Relaxed structures from a DFT study of an adatom of Au on free-standing monolayer SnO

They can include metastable forms and reference structures, such as a clean host or a free molecule. Learned potentials proposed many of the starting structures, and made any amorphous part.

A slab (AuO50Sn50, charge +2, net moment 1 μB), relaxed in r2SCAN+rVV10:
101
Lattice="18.7767 0 0 0 18.7767 0 0 0 18" pbc="T T F"
Sn 16.893 16.897 7.056
Sn 16.702 2.144 7.681
Sn 17.092 12.878 7.687
Sn 12.876 16.705 7.683
Sn 2.142 17.092 7.683
Sn 13.058 1.91 7.89
Sn 1.905 1.962 7.888
Sn 1.963 13.12 7.895
Sn 13.115 13.054 7.891
Sn 9.505 1.807 8.044
Sn 1.801 5.518 8.047
Sn 5.678 5.516 7.963
Sn 9.503 5.684 7.962
Sn 5.512 9.341 7.965
Sn 9.336 9.503 7.962
Sn 13.22 9.502 8.046
Sn 5.519 13.222 8.046
Sn 5.805 1.852 8.062
Sn 13.171 5.809 8.063
Sn 1.853 9.221 8.068
Sn 9.216 13.167 8.061
Sn 16.793 5.74 8.154
Sn 17.013 9.287 8.157
Sn 9.287 16.791 8.151
Sn 5.74 17.011 8.152
O 17.02 15.034 8.299
O 15.03 16.772 8.298
O 18.758 17.024 8.293
O 16.768 18.763 8.294
O 18.525 1.875 8.891
O 15.268 13.143 8.898
O 1.874 15.276 8.903
O 13.143 18.53 8.893
O 3.771 1.871 9.029
O 13.149 3.777 9.031
O 1.875 11.255 9.036
O 11.247 13.143 9.031
O 1.749 0.079 9.053
O 14.939 1.754 9.057
O 9.572 3.763 9.108
O 3.756 5.448 9.11
O 7.622 5.614 9.099
O 5.609 7.394 9.1
O 9.403 7.626 9.102
O 7.39 9.407 9.101
O 11.26 9.569 9.104
O 5.447 11.265 9.107
O 0.081 13.273 9.058
O 13.266 14.937 9.054
O 16.689 3.779 9.16
O 17.111 11.245 9.167
O 11.243 16.69 9.164
O 3.781 17.111 9.158
O 11.394 1.784 9.253
O 7.712 1.877 9.254
O 1.777 3.625 9.251
O 5.755 3.685 9.26
O 18.683 5.528 9.274
O 11.335 5.761 9.257
O 1.874 7.312 9.257
O 13.149 7.712 9.262
O 3.685 9.267 9.267
O 15.12 9.492 9.27
O 9.262 11.332 9.259
O 13.242 11.389 9.255
O 7.312 13.147 9.257
O 3.63 13.249 9.255
O 5.533 15.12 9.27
O 9.495 18.686 9.266
O 5.738 0.113 9.408
O 14.913 5.74 9.407
O 0.115 9.289 9.414
O 9.286 14.909 9.402
O 7.515 16.902 9.45
O 16.904 7.513 9.454
Sn 15.277 15.106 9.632
Sn 18.687 15.284 9.63
Sn 15.104 18.518 9.629
Sn 18.513 18.691 9.624
Sn 18.633 3.626 10.329
Sn 3.789 3.675 10.345
Sn 11.344 3.796 10.344
Sn 7.507 7.51 10.269
Sn 3.679 11.235 10.349
Sn 11.227 11.34 10.344
Sn 15.164 11.392 10.333
Sn 3.632 15.17 10.332
Sn 11.393 18.636 10.329
Sn 3.734 0.125 10.363
Sn 14.898 3.736 10.364
Sn 7.675 3.794 10.357
Sn 3.791 7.345 10.361
Sn 11.227 7.677 10.358
Sn 7.344 11.229 10.358
Sn 0.126 11.292 10.369
Sn 11.287 14.895 10.363
Sn 7.638 0.06 10.536
Sn 0.06 7.388 10.542
Sn 14.967 7.636 10.54
Sn 7.39 14.966 10.536
Au 16.897 16.902 10.944

A slab (AuO50Sn50, charge +2, net moment 1 μB), relaxed in r2SCAN+rVV10:
101
Lattice="18.7767 0 0 0 18.7767 0 0 0 18" pbc="T T F"
Sn 16.716 2.215 6.964
Sn 16.98 16.622 6.99
Sn 13.032 1.902 7.232
Sn 1.939 2.08 7.218
Sn 13.148 16.656 7.237
Sn 1.9 16.958 7.23
Sn 5.647 9.33 7.343
Sn 9.295 9.515 7.343
Sn 9.491 1.726 7.43
Sn 5.767 1.841 7.425
Sn 5.796 5.479 7.364
Sn 1.915 5.609 7.356
Sn 9.462 5.598 7.373
Sn 13.024 5.821 7.375
Sn 16.748 5.859 7.371
Sn 1.976 9.215 7.42
Sn 13.067 9.537 7.421
Sn 17.076 12.889 7.391
Sn 1.918 13.032 7.376
Sn 13.197 13.072 7.372
Sn 5.479 13.251 7.363
Sn 9.255 13.272 7.362
Sn 9.347 16.84 7.413
Sn 5.562 17.032 7.421
Sn 16.949 9.345 7.495
O 16.836 0.066 7.769
O 18.533 2.055 8.177
O 14.966 1.868 8.331
O 13.093 3.771 8.346
O 17.08 14.887 8.335
O 15.244 16.785 8.309
O 18.698 17.015 8.323
O 1.69 0.244 8.413
O 3.746 1.935 8.406
O 16.672 3.911 8.375
O 3.864 5.471 8.448
O 18.688 5.651 8.44
O 9.368 7.572 8.424
O 5.542 11.301 8.418
O 11.241 13.223 8.42
O 1.819 15.116 8.353
O 11.36 16.741 8.434
O 13.28 18.572 8.351
O 9.558 3.623 8.521
O 5.762 7.36 8.47
O 1.991 11.113 8.513
O 9.224 11.454 8.534
O 15.189 13.028 8.511
O 7.307 13.302 8.525
O 3.578 17.12 8.54
O 11.415 1.702 8.616
O 7.663 1.755 8.605
O 1.799 3.756 8.581
O 7.676 5.512 8.602
O 14.825 5.792 8.614
O 12.993 7.706 8.586
O 0.125 9.227 8.621
O 3.863 9.225 8.619
O 7.457 9.438 8.59
O 14.988 9.465 8.565
O 11.118 9.586 8.556
O 13.317 14.934 8.558
O 5.427 15.193 8.569
O 7.443 16.936 8.553
O 5.607 0.067 8.737
O 5.785 3.636 8.667
O 11.255 5.69 8.673
O 1.982 7.33 8.653
O 17.058 11.139 8.736
O 13.115 11.353 8.702
O 0.162 13.03 8.685
O 3.661 13.19 8.67
O 9.314 15.051 8.701
O 9.502 18.621 8.684
O 16.831 7.548 8.759
Sn 18.54 0.164 9.034
Sn 15.173 18.718 9.068
Sn 14.896 3.835 9.61
Sn 18.614 3.808 9.574
Sn 15.214 14.92 9.615
Sn 0.052 15.006 9.621
Sn 3.662 0.149 9.721
Sn 3.809 3.723 9.715
Sn 11.34 3.733 9.726
Sn 3.909 7.343 9.728
Sn 7.566 7.491 9.699
Sn 11.14 7.658 9.742
Sn 3.804 11.193 9.737
Sn 7.376 11.361 9.694
Sn 11.134 11.408 9.732
Sn 11.288 14.964 9.718
Sn 3.611 15.124 9.72
Sn 11.404 18.596 9.713
Sn 7.68 3.671 9.785
Sn 0.05 7.41 9.802
Sn 14.88 7.635 9.818
Sn 0.178 11.117 9.828
Sn 15.055 11.257 9.813
Sn 7.364 15.081 9.772
Sn 7.559 18.725 9.836
Au 16.878 0.14 11.036

A slab (AuO50Sn50, net moment 1 μB), relaxed in r2SCAN+rVV10:
101
Lattice="18.7767 0 0 0 18.7767 0 0 0 18" pbc="T T F"
Sn 16.924 16.9 7.074
Sn 17.047 1.952 7.226
Sn 16.771 13.067 7.227
Sn 1.964 16.761 7.222
Sn 13.077 17.036 7.231
Sn 1.924 1.868 7.294
Sn 5.526 1.852 7.334
Sn 9.269 1.868 7.342
Sn 13.174 1.891 7.294
Sn 9.348 5.547 7.308
Sn 13.174 5.511 7.333
Sn 5.576 5.699 7.309
Sn 1.883 5.757 7.341
Sn 9.484 9.341 7.308
Sn 13.128 9.291 7.34
Sn 1.83 9.47 7.336
Sn 5.706 9.454 7.309
Sn 1.844 13.074 7.293
Sn 5.736 13.114 7.339
Sn 9.485 13.196 7.336
Sn 13.106 13.199 7.296
Sn 16.959 5.658 7.366
Sn 16.792 9.353 7.368
Sn 5.641 16.81 7.365
Sn 9.336 16.976 7.37
O 17.021 0.003 8.248
O 16.828 15.019 8.248
O 15.043 16.996 8.241
O 0.027 16.803 8.255
O 1.921 18.651 8.345
O 11.22 1.882 8.395
O 15.169 1.892 8.355
O 1.914 3.82 8.405
O 5.517 3.796 8.435
O 11.248 5.487 8.445
O 3.784 9.495 8.416
O 9.525 11.259 8.428
O 13.105 11.253 8.392
O 3.787 13.073 8.399
O 18.641 13.096 8.374
O 13.125 15.179 8.387
O 13.185 0.08 8.518
O 0.11 1.858 8.506
O 7.349 1.878 8.525
O 9.278 3.705 8.549
O 17.042 3.768 8.497
O 15.069 5.542 8.506
O 7.443 5.632 8.471
O 3.734 5.765 8.538
O 9.416 7.417 8.458
O 13.131 7.356 8.497
O 5.657 7.605 8.484
O 1.872 7.659 8.545
O 7.63 9.39 8.471
O 18.684 9.443 8.492
O 16.739 11.246 8.493
O 7.652 13.137 8.518
O 14.933 13.193 8.495
O 1.85 14.903 8.48
O 9.441 15.098 8.515
O 3.762 16.744 8.512
O 11.239 17.047 8.477
O 5.54 18.713 8.485
O 9.285 0.064 8.588
O 3.695 1.854 8.583
O 13.186 3.663 8.574
O 0.06 5.721 8.566
O 16.865 7.504 8.579
O 11.307 9.289 8.569
O 14.919 9.316 8.591
O 1.82 11.293 8.582
O 5.754 11.278 8.559
O 11.325 13.22 8.574
O 5.691 14.923 8.568
O 7.477 16.891 8.581
Sn 18.649 15.025 9.514
Sn 15.051 15.172 9.514
Sn 0.012 18.635 9.514
Sn 15.185 18.762 9.513
Sn 7.539 7.511 9.642
Sn 7.401 0.013 9.721
Sn 11.261 0.087 9.671
Sn 11.233 3.682 9.664
Sn 15.118 3.675 9.658
Sn 0.101 3.763 9.669
Sn 3.713 3.81 9.663
Sn 7.387 3.768 9.668
Sn 11.263 7.377 9.665
Sn 14.978 7.42 9.72
Sn 3.777 7.642 9.669
Sn 18.772 7.59 9.722
Sn 3.788 11.286 9.662
Sn 7.652 11.252 9.667
Sn 11.317 11.254 9.664
Sn 14.91 11.283 9.669
Sn 18.664 11.307 9.661
Sn 3.741 14.896 9.666
Sn 7.571 14.996 9.722
Sn 11.32 15.139 9.664
Sn 3.688 18.684 9.656
Au 16.916 16.9 10.926

A slab (AuO50Sn50, charge +1), relaxed in r2SCAN+rVV10:
101
Lattice="18.7767 0 0 0 18.7767 0 0 0 18" pbc="T T F"
Sn 16.876 2.033 6.959
Sn 17.053 16.744 6.963
Sn 13.09 1.771 7.112
Sn 1.914 2.077 7.12
Sn 13.131 16.797 7.124
Sn 1.958 16.903 7.114
Sn 5.664 1.941 7.249
Sn 5.761 5.589 7.216
Sn 9.507 5.566 7.209
Sn 1.846 5.698 7.214
Sn 13.088 5.659 7.208
Sn 16.743 5.748 7.221
Sn 1.888 9.253 7.246
Sn 5.714 9.307 7.195
Sn 9.424 9.466 7.195
Sn 13.092 9.521 7.246
Sn 1.918 12.988 7.215
Sn 17.011 13.024 7.222
Sn 5.549 13.131 7.207
Sn 13.163 13.208 7.206
Sn 9.296 13.266 7.209
Sn 5.526 16.968 7.244
Sn 9.396 1.75 7.251
Sn 16.823 9.389 7.29
Sn 9.265 16.894 7.255
O 16.989 0.002 7.884
O 1.837 0.164 8.245
O 15.056 1.784 8.199
O 18.696 1.992 8.211
O 13.129 3.625 8.242
O 1.902 14.997 8.217
O 15.216 16.837 8.156
O 3.724 2.026 8.344
O 16.771 3.812 8.284
O 3.808 5.63 8.287
O 18.645 5.695 8.329
O 9.493 7.519 8.281
O 13.057 7.596 8.322
O 5.638 11.203 8.332
O 15.112 13.175 8.341
O 11.228 13.295 8.308
O 17.081 14.96 8.284
O 0.079 16.942 8.274
O 11.257 16.857 8.271
O 5.538 0.093 8.439
O 11.323 1.671 8.378
O 7.536 1.845 8.43
O 9.512 3.624 8.374
O 1.805 3.863 8.412
O 7.69 5.564 8.397
O 5.787 7.424 8.404
O 3.84 9.238 8.352
O 18.74 9.29 8.395
O 7.594 9.39 8.404
O 1.925 11.082 8.417
O 9.342 11.408 8.351
O 13.108 11.427 8.445
O 7.387 13.211 8.387
O 5.469 15.053 8.352
O 13.229 15.066 8.431
O 7.349 16.929 8.429
O 13.254 18.613 8.37
O 5.717 3.782 8.488
O 11.321 5.581 8.497
O 14.861 5.647 8.476
O 1.874 7.444 8.529
O 16.733 7.543 8.494
O 11.233 9.535 8.456
O 14.918 9.486 8.471
O 16.926 11.232 8.5
O 0.117 13.028 8.463
O 3.715 13.048 8.468
O 9.271 15.09 8.5
O 3.649 16.997 8.462
O 9.343 18.681 8.527
Sn 18.742 0.084 9.171
Sn 15.182 18.696 9.158
Sn 14.953 3.693 9.484
Sn 18.66 3.822 9.491
Sn 7.65 7.485 9.546
Sn 7.489 11.294 9.543
Sn 0.102 14.997 9.494
Sn 15.168 15.034 9.482
Sn 7.431 -0.001 9.64
Sn 3.668 0.129 9.555
Sn 11.337 3.641 9.553
Sn 7.625 3.729 9.602
Sn 3.761 3.842 9.564
Sn 3.851 7.434 9.57
Sn 18.706 7.481 9.616
Sn 11.256 7.566 9.566
Sn 14.866 7.566 9.622
Sn 3.805 11.13 9.569
Sn 0.057 11.153 9.625
Sn 14.999 11.349 9.619
Sn 11.203 11.422 9.567
Sn 3.672 15.007 9.554
Sn 7.357 15.043 9.597
Sn 11.248 15.063 9.558
Sn 11.293 18.645 9.574
Au 16.945 0.019 11.041

A slab (AuO50Sn50, charge +1), relaxed in r2SCAN+rVV10:
101
Lattice="18.7767 0 0 0 18.7767 0 0 0 18" pbc="T T F"
Sn 1.861 16.858 7.051
Sn 16.85 1.935 7.396
Sn 1.914 12.964 7.436
Sn 5.772 13.122 7.386
Sn 16.715 16.69 7.442
Sn 5.793 17.081 7.447
Sn 1.83 2.021 7.459
Sn 13.21 1.857 7.593
Sn 13.194 5.681 7.587
Sn 16.944 5.815 7.622
Sn 5.662 9.252 7.61
Sn 9.343 9.297 7.594
Sn 9.393 13.209 7.604
Sn 9.361 5.486 7.683
Sn 1.929 9.357 7.746
Sn 13.112 9.462 7.687
Sn 13.097 16.816 7.746
Sn 9.468 17.052 7.749
Sn 5.542 1.87 7.778
Sn 9.43 1.859 7.764
Sn 5.547 5.501 7.776
Sn 1.872 5.73 7.764
Sn 16.937 9.512 7.77
Sn 16.902 13.107 7.776
Sn 13.058 13.159 7.772
O 1.953 14.999 8.272
O 18.757 16.78 8.252
O 3.738 16.932 8.252
O 1.766 18.715 8.253
O 16.851 18.644 8.408
O 3.857 13.149 8.492
O 5.71 15.147 8.452
O 18.714 1.854 8.579
O 16.92 3.823 8.584
O 5.727 11.257 8.579
O 15.133 1.876 8.732
O 13.271 3.777 8.719
O 9.31 11.243 8.666
O 7.506 13.205 8.74
O 11.41 1.889 8.827
O 1.785 3.784 8.804
O 11.316 5.582 8.762
O 15.076 5.736 8.784
O 9.351 7.375 8.786
O 13.14 7.558 8.799
O 7.503 9.287 8.828
O 11.177 9.352 8.807
O 1.993 11.266 8.847
O 0.163 13.176 8.841
O 9.346 15.134 8.808
O 15.014 16.746 8.846
O 7.529 17.081 8.814
O 13.261 18.754 8.809
O 3.513 1.782 8.895
O 7.45 1.837 8.857
O 7.459 5.459 8.881
O 18.748 5.73 8.917
O 5.64 7.398 8.862
O 16.908 7.65 8.905
O 3.866 9.378 8.879
O 0.057 9.466 8.937
O 14.999 9.503 8.876
O 11.127 13.158 8.915
O 14.996 13.152 8.883
O 5.481 3.632 9.03
O 9.43 3.67 8.991
O 3.697 5.604 9.01
O 1.909 7.566 9.01
O 13.036 11.3 8.956
O 16.958 11.349 9.046
O 13.056 14.969 9.018
O 16.992 14.97 8.972
O 11.292 16.955 8.993
O 5.475 18.769 8.971
O 9.463 0.104 9.064
Sn 3.79 15.079 9.521
Sn 18.733 18.659 9.523
Sn 0.242 15.151 9.603
Sn 3.463 18.57 9.604
Sn 18.672 3.726 9.897
Sn 15.112 3.791 9.88
Sn 3.926 11.347 9.873
Sn 7.497 11.262 9.878
Sn 7.434 15.087 9.875
Sn 15.159 18.754 9.868
Sn 11.414 3.76 9.997
Sn 7.521 7.421 10.014
Sn 11.246 7.462 9.958
Sn 14.995 7.567 10.015
Sn 11.103 11.23 10.009
Sn 7.485 0.033 10.113
Sn 11.41 0.076 10.105
Sn 3.581 3.694 10.121
Sn 7.493 3.674 10.117
Sn 3.817 7.525 10.123
Sn 18.761 7.58 10.126
Sn 0.138 11.325 10.102
Sn 14.964 11.299 10.117
Sn 11.156 15.025 10.116
Sn 15.012 14.986 10.117
Au 1.852 16.869 10.949

A slab (AuO50Sn50, charge +1), relaxed in r2SCAN+rVV10:
101
Lattice="18.7767 0 0 0 18.7767 0 0 0 18" pbc="T T F"
Sn 16.934 16.911 7.051
Sn 13.093 1.937 7.393
Sn 17.127 2.055 7.44
Sn 1.906 13.013 7.391
Sn 16.696 12.985 7.446
Sn 2.057 16.839 7.444
Sn 12.994 16.965 7.462
Sn 9.197 1.849 7.625
Sn 9.328 5.575 7.593
Sn 13.178 5.561 7.591
Sn 1.815 9.408 7.604
Sn 5.73 9.439 7.602
Sn 5.792 13.117 7.618
Sn 5.541 5.668 7.696
Sn 17.001 5.683 7.745
Sn 16.742 9.321 7.747
Sn 9.537 9.398 7.691
Sn 5.49 1.838 7.777
Sn 1.914 1.861 7.782
Sn 1.862 5.73 7.776
Sn 13.159 9.332 7.767
Sn 9.534 13.227 7.781
Sn 13.139 13.233 7.783
Sn 5.674 16.846 7.752
Sn 9.295 16.925 7.765
O 17.027 0.013 8.251
O 16.843 15.035 8.253
O 0.015 16.802 8.273
O 15.075 17.022 8.254
O 15.172 1.929 8.4
O 18.636 13.067 8.439
O 1.869 14.906 8.522
O 13.169 0.082 8.585
O 11.199 1.876 8.573
O 3.783 13.056 8.573
O 13.162 3.646 8.738
O 11.248 5.495 8.702
O 3.781 9.486 8.667
O 9.274 3.705 8.804
O 17.078 3.76 8.837
O 15.069 5.512 8.803
O 7.442 5.632 8.803
O 13.141 7.348 8.835
O 9.433 7.44 8.775
O 5.66 7.607 8.815
O 7.653 9.417 8.798
O 18.661 9.455 8.802
O 1.82 11.292 8.753
O 5.752 11.278 8.838
O 16.699 11.257 8.819
O 3.765 16.765 8.847
O 11.234 17.018 8.811
O 1.845 18.583 8.843
O 9.288 0.054 8.921
O 7.352 1.878 8.904
O 1.868 3.779 8.871
O 5.492 3.778 8.879
O 1.86 7.674 8.91
O 9.575 11.304 8.877
O 13.172 11.316 8.85
O 7.649 13.136 8.876
O 5.669 14.909 8.89
O 13.226 15.28 8.892
O 5.549 18.715 8.942
O 0.065 1.769 8.988
O 0.063 5.731 9.032
O 3.707 5.753 8.972
O 16.854 7.495 8.985
O 11.352 9.321 8.999
O 15.002 13.305 8.981
O 9.43 15.093 8.998
O 7.466 16.88 9.017
O 3.658 1.805 9.065
O 14.913 9.309 9.066
O 11.389 13.296 9.052
Sn 15.144 0.053 9.521
Sn 18.703 14.975 9.525
Sn 15.213 15.32 9.605
Sn 18.649 18.517 9.604
Sn 11.293 0.129 9.899
Sn 15.063 3.616 9.864
Sn 11.235 3.669 9.879
Sn 3.769 11.292 9.883
Sn 18.703 11.358 9.872
Sn 3.692 14.844 9.882
Sn 7.435 3.782 10.022
Sn 11.264 7.342 10
Sn 7.551 7.523 9.968
Sn 3.784 7.69 10.014
Sn 7.616 11.252 10.022
Sn 7.437 0.027 10.129
Sn 0.045 3.764 10.119
Sn 3.706 3.813 10.124
Sn 14.959 7.363 10.104
Sn -0.002 7.641 10.113
Sn 11.349 11.269 10.121
Sn 14.974 11.289 10.116
Sn 7.517 14.967 10.128
Sn 11.327 15.209 10.124
Sn 3.693 18.623 10.108
Au 16.918 16.926 10.949

A slab (AuO50Sn50, charge +1), relaxed in HSE06:
101
Lattice="18.8887 0 0 0 18.8887 0 0 0 18" pbc="T T F"
Sn 16.963 2.045 6.942
Sn 17.157 16.842 6.945
Sn 13.189 1.78 7.1
Sn 1.907 2.084 7.109
Sn 13.223 16.894 7.111
Sn 1.961 17.023 7.105
Sn 9.476 1.761 7.23
Sn 5.702 1.952 7.228
Sn 5.803 5.607 7.193
Sn 9.573 5.598 7.185
Sn 1.861 5.725 7.184
Sn 13.166 5.71 7.178
Sn 16.842 5.797 7.183
Sn 1.922 9.305 7.209
Sn 5.754 9.358 7.172
Sn 9.466 9.527 7.172
Sn 16.937 9.454 7.246
Sn 13.16 9.592 7.208
Sn 1.947 13.074 7.186
Sn 17.127 13.099 7.184
Sn 5.583 13.227 7.187
Sn 13.236 13.286 7.176
Sn 9.341 13.355 7.188
Sn 9.331 17.002 7.236
Sn 5.557 17.09 7.226
O 17.082 -0.002 7.858
O 15.323 16.926 8.138
O 15.152 1.789 8.191
O 18.78 2.005 8.191
O 13.219 3.654 8.201
O 16.858 3.857 8.237
O 9.548 7.564 8.244
O 17.199 15.032 8.244
O 1.919 15.101 8.181
O 11.338 16.955 8.245
O 1.82 0.184 8.254
O 3.74 2.042 8.303
O 9.595 3.639 8.343
O 3.834 5.648 8.251
O 18.753 5.74 8.284
O 13.128 7.666 8.28
O 3.882 9.282 8.323
O 18.87 9.346 8.339
O 5.674 11.276 8.286
O 9.379 11.488 8.316
O 15.211 13.244 8.285
O 11.285 13.38 8.27
O 5.494 15.168 8.322
O 0.075 17.054 8.25
O 5.575 0.111 8.421
O 11.417 1.673 8.354
O 7.599 1.857 8.387
O 1.801 3.884 8.378
O 7.75 5.581 8.362
O 14.943 5.706 8.432
O 5.833 7.449 8.364
O 16.835 7.607 8.444
O 7.634 9.443 8.381
O 11.285 9.607 8.41
O 15.01 9.561 8.403
O 1.963 11.143 8.365
O 13.178 11.503 8.41
O 0.143 13.1 8.417
O 3.743 13.139 8.441
O 7.419 13.31 8.363
O 13.316 15.145 8.396
O 7.395 17.047 8.393
O 3.665 17.127 8.431
O 13.363 18.71 8.352
O 5.758 3.794 8.464
O 11.399 5.623 8.46
O 1.898 7.483 8.48
O 17.047 11.299 8.454
O 9.324 15.193 8.47
O 9.416 18.794 8.498
Sn 18.83 0.089 9.143
Sn 15.286 18.799 9.13
Sn 15.045 3.744 9.437
Sn 18.759 3.859 9.441
Sn 0.109 15.076 9.446
Sn 15.267 15.103 9.432
Sn 3.692 0.144 9.525
Sn 11.422 3.671 9.508
Sn 3.783 3.859 9.519
Sn 3.881 7.467 9.52
Sn 7.698 7.519 9.502
Sn 11.322 7.623 9.515
Sn 3.837 11.198 9.52
Sn 7.525 11.369 9.5
Sn 11.261 11.495 9.518
Sn 3.695 15.113 9.512
Sn 11.316 15.151 9.515
Sn 11.375 18.754 9.538
Sn 7.489 0.009 9.597
Sn 7.684 3.743 9.558
Sn 18.826 7.534 9.554
Sn 14.958 7.636 9.56
Sn 0.077 11.216 9.563
Sn 15.096 11.416 9.556
Sn 7.4 15.153 9.557
Au 17.041 0.003 11.058

A slab (AuO50Sn50, charge +1), relaxed in HSE06:
101
Lattice="18.8887 0 0 0 18.8887 0 0 0 18" pbc="T T F"
Sn 1.868 16.965 7.029
Sn 16.926 1.948 7.403
Sn 5.789 13.185 7.405
Sn 16.827 16.756 7.445
Sn 1.816 2.037 7.467
Sn 1.949 13.031 7.466
Sn 5.817 17.213 7.452
Sn 13.3 1.85 7.619
Sn 13.272 5.733 7.642
Sn 9.383 9.344 7.645
Sn 9.411 13.281 7.624
Sn 9.443 5.506 7.741
Sn 17.011 5.867 7.651
Sn 5.702 9.268 7.651
Sn 13.179 9.542 7.742
Sn 5.576 1.878 7.812
Sn 9.519 1.859 7.803
Sn 5.598 5.497 7.812
Sn 1.868 5.753 7.781
Sn 1.954 9.384 7.779
Sn 17.047 9.585 7.811
Sn 13.127 13.226 7.803
Sn 17.042 13.175 7.816
Sn 13.185 16.874 7.76
Sn 9.514 17.152 7.763
O 1.985 15.1 8.242
O 18.874 16.862 8.231
O 3.75 17.067 8.223
O 1.75 18.832 8.227
O 5.732 15.268 8.43
O 16.943 18.723 8.386
O 3.89 13.232 8.529
O 18.792 1.863 8.57
O 16.987 3.852 8.578
O 5.752 11.3 8.581
O 13.365 3.795 8.723
O 9.326 11.311 8.687
O 15.221 1.865 8.754
O 1.758 3.812 8.815
O 11.408 5.62 8.826
O 15.152 5.792 8.837
O 9.409 7.401 8.831
O 13.215 7.641 8.843
O 11.218 9.423 8.849
O 7.514 13.288 8.757
O 9.366 15.232 8.809
O 15.117 16.789 8.841
O 7.562 17.212 8.813
O 13.361 18.816 8.8
O 3.492 1.79 8.901
O 7.511 1.841 8.862
O 11.52 1.874 8.866
O 7.526 5.447 8.912
O 18.827 5.771 8.917
O 5.69 7.39 8.893
O 16.992 7.721 8.931
O 7.538 9.318 8.877
O 3.908 9.386 8.913
O 15.09 9.601 8.901
O 2.04 11.298 8.858
O 11.154 13.238 8.914
O 15.105 13.217 8.876
O 0.234 13.257 8.887
O 5.478 0.016 8.999
O 9.529 3.667 9.032
O 3.714 5.607 9.003
O 1.92 7.582 9.036
O 0.076 9.51 8.958
O 13.092 11.387 9.009
O 13.129 15.023 9.049
O 17.141 15.026 9.001
O 11.36 17.027 8.984
O 9.541 0.095 9.086
O 5.51 3.625 9.076
O 17.101 11.427 9.092
Sn 3.818 15.191 9.492
Sn 18.828 18.765 9.489
Sn 0.281 15.25 9.587
Sn 3.453 18.685 9.58
Sn 15.197 3.806 9.888
Sn 18.753 3.755 9.886
Sn 7.517 11.325 9.89
Sn 3.959 11.38 9.885
Sn 7.452 15.192 9.86
Sn 15.257 18.83 9.852
Sn 11.513 3.763 10.023
Sn 7.567 7.435 10.043
Sn 11.313 7.521 9.995
Sn 15.085 7.641 10.042
Sn 11.14 11.316 10.027
Sn 7.535 0.036 10.116
Sn 11.497 0.037 10.105
Sn 3.581 3.701 10.122
Sn 7.557 3.666 10.136
Sn 3.841 7.522 10.133
Sn 18.867 7.618 10.132
Sn 0.176 11.38 10.121
Sn 15.064 11.386 10.135
Sn 15.117 15.049 10.117
Sn 11.203 15.105 10.109
Au 1.869 16.973 10.971

A slab (AuO50Sn50, net moment 1 μB), relaxed in HSE06:
101
Lattice="18.8887 0 0 0 18.8887 0 0 0 18" pbc="T T F"
Sn 17.023 17.006 7.03
Sn 17.169 1.965 7.189
Sn 16.852 13.149 7.192
Sn 1.971 16.844 7.184
Sn 13.163 17.162 7.194
Sn 1.941 1.869 7.257
Sn 5.546 1.859 7.29
Sn 9.31 1.887 7.3
Sn 13.265 1.911 7.262
Sn 13.254 5.53 7.29
Sn 9.39 5.574 7.273
Sn 5.604 5.747 7.273
Sn 17.078 5.694 7.315
Sn 1.906 5.808 7.296
Sn 13.203 9.33 7.298
Sn 9.551 9.39 7.273
Sn 16.886 9.408 7.318
Sn 1.843 9.547 7.291
Sn 5.752 9.527 7.274
Sn 1.841 13.156 7.258
Sn 5.787 13.192 7.296
Sn 9.566 13.279 7.293
Sn 13.191 13.287 7.262
Sn 5.679 16.898 7.316
Sn 9.398 17.09 7.321
O 17.139 0.003 8.199
O 16.912 15.12 8.194
O 0.022 16.893 8.204
O 15.141 17.12 8.193
O 11.282 1.905 8.332
O 15.286 1.91 8.311
O 1.939 3.85 8.337
O 13.184 11.313 8.328
O 3.815 13.152 8.333
O 18.724 13.174 8.329
O 13.208 15.297 8.335
O 1.936 18.74 8.298
O 5.53 3.823 8.373
O 17.175 3.798 8.439
O 11.308 5.498 8.388
O 15.176 5.566 8.437
O 7.47 5.669 8.431
O 9.471 7.449 8.414
O 13.207 7.372 8.446
O 5.694 7.674 8.437
O 7.695 9.454 8.427
O 18.787 9.513 8.426
O 3.814 9.581 8.36
O 9.61 11.326 8.372
O 16.813 11.307 8.434
O 1.849 14.978 8.445
O 11.308 17.178 8.422
O 5.564 18.808 8.42
O 9.33 0.079 8.533
O 13.274 0.104 8.48
O 0.132 1.863 8.464
O 3.713 1.854 8.541
O 7.367 1.889 8.472
O 9.311 3.723 8.506
O 13.276 3.681 8.538
O 0.081 5.772 8.508
O 3.756 5.822 8.497
O 16.971 7.548 8.518
O 1.89 7.734 8.486
O 11.383 9.326 8.525
O 14.998 9.352 8.535
O 1.821 11.375 8.54
O 5.81 11.359 8.518
O 7.73 13.218 8.46
O 11.411 13.311 8.535
O 15.009 13.282 8.465
O 5.743 15 8.518
O 9.518 15.203 8.45
O 3.789 16.816 8.45
O 7.528 16.992 8.517
Sn 18.744 15.114 9.453
Sn 15.138 15.282 9.455
Sn 0.017 18.738 9.454
Sn 15.291 18.884 9.456
Sn 11.324 0.105 9.607
Sn 11.294 3.7 9.602
Sn 15.23 3.705 9.595
Sn 0.121 3.795 9.601
Sn 3.733 3.837 9.597
Sn 7.411 3.788 9.607
Sn 11.331 7.403 9.605
Sn 15.074 7.451 9.649
Sn 0 7.648 9.65
Sn 7.584 7.562 9.587
Sn 3.8 7.712 9.607
Sn 7.72 11.329 9.606
Sn 11.398 11.318 9.601
Sn 14.99 11.338 9.605
Sn 3.814 11.368 9.598
Sn 18.758 11.374 9.596
Sn 3.771 14.975 9.601
Sn 11.395 15.249 9.599
Sn 3.714 18.777 9.59
Sn 7.437 0.01 9.651
Sn 7.635 15.089 9.651
Au 17.019 17 10.97
